Relaxed crystal structures

YMnInO5 (P4/nmm), relaxed in r2SCAN+U:
{"group": "P4/nmm", "origin": 2, "cell": {"a": 3.663, "c": 14.229}, "sites": [["Y", "2c", 0.25, 0.25, 0.4055], ["Mn", "2c", 0.25, 0.25, 0.7217], ["In", "2c", 0.25, 0.25, 0.0752], ["O", "2a", 0.75, 0.25, 0], ["O", "2c", 0.25, 0.25, 0.5615], ["O", "2c", 0.25, 0.25, 0.8447], ["O", "4f", 0.75, 0.25, 0.3033]]}

YMnInO5 (Pbam), relaxed in r2SCAN+U:
{"group": "Pbam", "cell": {"a": 7.457, "b": 8.669, "c": 5.902}, "sites": [["Y", "4g", 0.1336, 0.1664, 0], ["Mn", "4f", 0, 0.5, 0.2459], ["In", "4h", 0.3929, 0.3434, 0.5], ["O", "4e", 0, 0, 0.2538], ["O", "4g", 0.1531, 0.4362, 0], ["O", "4h", 0.1309, 0.4196, 0.5], ["O", "8i", 0.3824, 0.1923, 0.228]]}

YMnInO5 (Cm), relaxed in r2SCAN+U:
{"group": "Cm", "cell": {"a": 12.379, "b": 7.02, "c": 8.706, "beta": 91.25}, "sites": [["Y", "2a", 0, 0, 0], ["Y", "2a", 0.1733, 0, 0.7], ["Y", "4b", 0.2581, 0.2528, 0.0332], ["Mn", "2a", 0.4977, 0, 0.0308], ["Mn", "2a", 0.6626, 0, 0.7109], ["Mn", "4b", 0.4191, 0.2463, 0.6957], ["In", "2a", 0.3245, 0, 0.3798], ["In", "2a", 0.8224, 0, 0.3671], ["In", "4b", 0.0846, 0.2617, 0.3844], ["O", "2a", 0.1409, 0, 0.4583], ["O", "2a", 0.1717, 0, 0.9497], ["O", "2a", 0.3636, 0, 0.6422], ["O", "2a", 0.3705, 0, 0.1382], ["O", "2a", 0.6445, 0, 0.9273], ["O", "2a", 0.6672, 0, 0.4853], ["O", "2a", 0.8531, 0, 0.1215], ["O", "2a", 0.9673, 0, 0.7401], ["O", "4b", 0.0544, 0.2879, 0.144], ["O", "4b", 0.0677, 0.2954, 0.6768], ["O", "4b", 0.2434, 0.2431, 0.2867], ["O", "4b", 0.2679, 0.2991, 0.7311], ["O", "4b", 0.4217, 0.2727, 0.4653], ["O", "4b", 0.4278, 0.2029, 0.9087]]}

YMnInO5 (C2/m), relaxed in r2SCAN+U:
{"group": "C2/m", "cell": {"a": 11.063, "b": 5.764, "c": 6.249, "beta": 96.56}, "sites": [["Y", "4i", 0.8434, 0, 0.4625], ["In", "4i", 0.0479, 0.5, 0.2621], ["Mn", "4e", 0.25, 0.25, 0], ["O", "4h", 0, 0.259, 0.5], ["O", "8j", 0.7017, 0.2461, 0.2813], ["O", "4i", 0.8544, 0, 0.0877], ["O", "4i", 0.8727, 0.5, 0.0629]]}

YMnInO5 (Pnma), relaxed in r2SCAN+U:
{"group": "Pnma", "cell": {"a": 7.04, "b": 3.623, "c": 14.866}, "sites": [["Y", "4c", 0.0933, 0.25, 0.0896], ["In", "4c", 0.3537, 0.75, 0.2401], ["Mn", "4c", 0.1109, 0.25, 0.4321], ["O", "4c", 0.2837, 0.25, 0.3358], ["O", "4c", 0.3377, 0.25, 0.5047], ["O", "4c", 0.4027, 0.25, 0.1524], ["O", "4c", 0.0906, 0.75, 0.1837], ["O", "4c", 0.0776, 0.75, 0.4584]]}

YMnInO5 (Cm), relaxed in r2SCAN+U:
{"group": "Cm", "cell": {"a": 12.39, "b": 7.025, "c": 17.444, "beta": 91.03}, "sites": [["In", "2a", 0.3264, 0, 0.1976], ["In", "2a", 0.8245, 0, 0.19], ["In", "4b", 0.0873, 0.2572, 0.1888], ["In", "2a", 0.9937, 0, 0.0078], ["In", "2a", 0.4948, 0, 0.006], ["In", "4b", 0.765, 0.2592, 0.0283], ["Y", "2a", 0.1673, 0, 0.3517], ["Y", "2a", 0.0044, 0, 0.5132], ["Y", "4b", 0.2551, 0.2498, 0.5156], ["Y", "2a", 0.8457, 0, 0.6783], ["Y", "2a", 0.6778, 0, 0.8334], ["Y", "4b", 0.9363, 0.2534, 0.8393], ["Mn", "2a", 0.6627, 0, 0.3561], ["Mn", "4b", 0.4222, 0.247, 0.3523], ["Mn", "2a", 0.5043, 0, 0.5158], ["Mn", "2a", 0.3419, 0, 0.6802], ["Mn", "4b", 0.5924, 0.2508, 0.6769], ["Mn", "2a", 0.1716, 0, 0.8466], ["O", "4b", 0.249, 0.2453, 0.1532], ["O", "2a", 0.1391, 0, 0.2314], ["O", "2a", 0.6606, 0, 0.2435], ["O", "4b", 0.4285, 0.2719, 0.2352], ["O", "2a", 0.3659, 0, 0.3254], ["O", "4b", 0.0694, 0.294, 0.344], ["O", "2a", 0.969, 0, 0.3758], ["O", "4b", 0.2691, 0.2982, 0.3686], ["O", "2a", 0.6446, 0, 0.4627], ["O", "4b", 0.4302, 0.2024, 0.459], ["O", "2a", 0.1703, 0, 0.4755], ["O", "2a", 0.372, 0, 0.5715], ["O", "4b", 0.5722, 0.204, 0.5692], ["O", "2a", 0.8411, 0, 0.5549], ["O", "2a", 0.0397, 0, 0.6515], ["O", "4b", 0.742, 0.2977, 0.6522], ["O", "2a", 0.6454, 0, 0.7006], ["O", "4b", 0.9419, 0.2975, 0.7015], ["O", "2a", 0.3145, 0, 0.7908], ["O", "4b", 0.111, 0.2051, 0.7826], ["O", "2a", 0.8456, 0, 0.8016], ["O", "2a", 0.0378, 0, 0.8905], ["O", "2a", 0.5259, 0, 0.886], ["O", "4b", 0.7163, 0.2875, 0.9089], ["O", "4b", 0.9113, 0.2464, 0.964], ["O", "2a", 0.8417, 0, 0.0671], ["O", "2a", 0.3566, 0, 0.0747], ["O", "4b", 0.0803, 0.2542, 0.0628]]}

In2O3 (P-4m2), relaxed in r2SCAN+U:
{"group": "P-4m2", "cell": {"a": 3.674, "c": 5.209}, "sites": [["In", "2g", 0, 0.5, 0.2137], ["O", "1a", 0, 0, 0], ["O", "1b", 0.5, 0.5, 0], ["O", "1c", 0.5, 0.5, 0.5]]}

YMnInO5 (Pnma), relaxed in r2SCAN+U:
{"group": "Pnma", "cell": {"a": 9.9, "b": 3.648, "c": 10.515}, "sites": [["Y", "4c", 0.3897, 0.75, 0.1029], ["In", "4c", 0.1387, 0.25, 0.2431], ["Mn", "4c", 0.0966, 0.25, 0.9282], ["O", "4c", 0.525, 0.25, 0.093], ["O", "4c", 0.2362, 0.25, 0.0654], ["O", "4c", 0.2302, 0.25, 0.802], ["O", "4c", 0.9778, 0.25, 0.791], ["O", "4c", 0.0617, 0.75, 0.9475]]}

YMnInO5 (P21/c), relaxed in r2SCAN+U:
{"group": "P2_1/n", "cell": {"a": 5.16, "b": 7.123, "c": 10.242, "beta": 91.64}, "sites": [["Mn", "4e", 0.2414, 0.1145, 0.2494], ["Y", "4e", 0.7848, 0.362, 0.076], ["In", "4e", 0.8065, 0.3652, 0.4081], ["O", "4e", 0.1045, 0.3684, 0.2486], ["O", "4e", 0.4673, 0.1488, 0.0993], ["O", "4e", 0.514, 0.157, 0.3915], ["O", "4e", 0.9735, 0.0728, 0.1304], ["O", "4e", 0.0316, 0.0809, 0.3889]]}

YMnInO5 (Pnma), relaxed in r2SCAN+U:
{"group": "Pnma", "cell": {"a": 8.713, "b": 5.856, "c": 15.051}, "sites": [["Y", "4c", 0.0576, 0.25, 0.1885], ["Y", "4c", 0.4055, 0.25, 0.5364], ["Mn", "8d", 0.2236, 0.0006, 0.3716], ["In", "4c", 0.1243, 0.25, 0.6769], ["In", "4c", 0.4048, 0.25, 0.0853], ["O", "4c", 0.1605, 0.25, 0.4491], ["O", "4c", 0.2254, 0.25, 0.8001], ["O", "4c", 0.2813, 0.25, 0.2939], ["O", "4c", 0.3507, 0.25, 0.9459], ["O", "8d", 0.0272, 0.0227, 0.3167], ["O", "8d", 0.0767, 0.5123, 0.9164], ["O", "8d", 0.2321, 0.0043, 0.1184]]}
